Relaxed point defects in IrCo3Si8 (Pm-3m)

Each is one defect in a periodic cell, named by the atoms that it adds and removes. Nearby atoms may have rearranged, and its site needn't be the most stable one. Unless it was free, the lattice is the bulk crystal's, which may come from another functional.

One Co vacancy (Co11Ir4Si32), relaxed in r2SCAN:
47
Lattice="5.4075 -5.4075 -5.4075 5.4075 5.4075 -5.4075 5.4075 5.4075 5.4075" pbc="T T T"
Si 6.815 -1.406 -6.803
Si 9.407 -1.395 -6.814
Si 9.31 1.43 -6.837
Ir 10.815 0.124 -5.531
Co 8.065 2.704 -5.413
Ir 5.408 -5.284 -5.284
Ir 5.408 -0.124 -5.284
Si 6.913 -1.43 -3.978
Si 6.815 1.395 -4.001
Si 9.407 1.406 -4.012
Si 6.815 4.012 -4.001
Si 9.407 4.001 -4.012
Si 12.223 4.001 -4.012
Si 14.815 4.012 -4.001
Co 8.158 -0.005 -2.704
Co 5.408 2.704 -2.704
Co 10.815 2.704 -2.704
Co 8.158 5.413 -2.704
Co 13.472 5.413 -2.704
Si 3.902 -1.43 -1.43
Si 6.913 -1.43 -1.43
Si 1.408 1.406 -1.395
Si 4 1.395 -1.406
Si 6.815 1.395 -1.406
Si 9.407 1.406 -1.395
Si 6.815 4.012 -1.406
Si 9.407 4.001 -1.395
Si 6.913 6.837 -1.43
Si 9.489 6.768 -1.361
Si 12.141 6.768 -1.361
Ir 5.408 -0.124 -0.124
Co 2.75 2.704 0.005
Co 8.065 2.704 0.005
Co 8.158 8.111 -0.005
Si 1.505 1.43 1.43
Si 4.081 1.361 1.361
Si 6.734 1.361 1.361
Si 9.31 1.43 1.43
Si 4.081 4.047 1.361
Si 6.734 4.047 1.361
Si 9.31 3.978 1.43
Si 6.815 6.814 1.395
Si 9.407 6.803 1.406
Co 5.408 2.704 2.704
Co 8.065 5.402 2.704
Si 4.081 4.047 4.047
Si 6.734 4.047 4.047

One Ir vacancy (Co12Ir3Si32), relaxed in r2SCAN:
47
Lattice="5.4075 -5.4075 -5.4075 5.4075 5.4075 -5.4075 5.4075 5.4075 5.4075" pbc="T T T"
Co 8.159 0 -8.159
Si 6.828 -1.378 -6.828
Si 6.828 1.378 -6.828
Si 9.394 1.421 -6.785
Ir 5.408 0 -5.408
Co 8.063 2.752 -5.408
Si 4.072 -4.072 -4.072
Si 4.072 4.072 -4.072
Si 6.743 4.072 -4.072
Si 3.987 -1.378 -3.987
Si 6.828 -1.378 -3.987
Si 3.987 1.378 -3.987
Si 6.828 1.378 -3.987
Si 9.394 1.421 -4.03
Si 9.437 3.987 -3.987
Si 12.193 3.987 -3.987
Co 5.408 -2.752 -2.752
Co 5.408 2.752 -2.752
Co 8.063 5.408 -2.752
Co 2.656 0 -2.656
Co 8.159 0 -2.656
Co 10.815 2.656 -2.656
Si 4.03 -1.421 -1.421
Si 6.785 -1.421 -1.421
Si 4.03 1.421 -1.421
Si 6.785 1.421 -1.421
Si 3.987 3.987 -1.378
Si 6.828 3.987 -1.378
Si 9.394 4.03 -1.421
Si 6.828 6.828 -1.378
Si 9.394 6.785 -1.421
Si 1.335 -1.335 -1.335
Si 1.335 1.335 -1.335
Si 9.48 1.335 -1.335
Ir 5.408 0 0
Co 2.656 2.656 0
Co 8.159 2.656 0
Ir 5.408 5.408 0
Co 8.159 8.159 0
Si 1.335 1.335 1.335
Si 4.03 1.421 1.421
Si 6.785 1.421 1.421
Si 3.987 3.987 1.378
Si 6.828 3.987 1.378
Si 6.828 6.828 1.378
Co 5.408 2.752 2.752
Si 4.072 4.072 4.072

One Si vacancy (Co12Ir4Si31), relaxed in r2SCAN:
47
Lattice="5.4075 -5.4075 -5.4075 5.4075 5.4075 -5.4075 5.4075 5.4075 5.4075" pbc="T T T"
Si 9.41 1.377 -6.828
Co 8.119 2.675 -5.425
Si 6.83 -1.384 -3.985
Si 6.811 1.36 -4.004
Si 9.413 1.397 -4.005
Si 6.808 3.949 -4.007
Si 4.039 4.039 -3.996
Si 9.394 4.002 -4.03
Si 12.218 4.006 -4.011
Co 5.421 -2.757 -2.757
Co 8.058 5.421 -2.757
Co 8.157 0.009 -2.658
Co 5.39 2.675 -2.696
Co 10.798 2.712 -2.733
Co 13.49 5.39 -2.696
Si 1.412 -1.369 -1.369
Si 4.031 -1.447 -1.447
Si 6.827 -1.429 -1.429
Si 3.987 1.377 -1.405
Si 6.81 1.397 -1.402
Si 9.446 1.412 -1.369
Si 3.961 3.961 -1.377
Si 6.785 4.002 -1.421
Si 9.368 4.031 -1.447
Si 12.192 3.987 -1.405
Si 6.83 6.83 -1.384
Si 9.386 6.827 -1.429
Si 12.212 6.81 -1.402
Ir 5.401 -0.031 -0.031
Co 2.65 2.65 0.013
Co 8.082 2.712 -0.018
Ir 5.377 5.377 -0.006
Ir 10.784 5.401 -0.031
Co 8.157 8.157 0.009
Ir 0.14 0.14 0.14
Si 4.023 1.423 1.423
Si 6.768 1.404 1.404
Si 9.356 1.401 1.401
Si 3.979 3.979 1.419
Si 6.804 4.006 1.403
Si 9.41 3.987 1.377
Si 6.811 6.811 1.36
Si 9.413 6.81 1.397
Co 5.416 2.75 2.75
Co 8.119 5.39 2.675
Si 6.808 6.808 3.949
Si 4.117 4.117 4.117
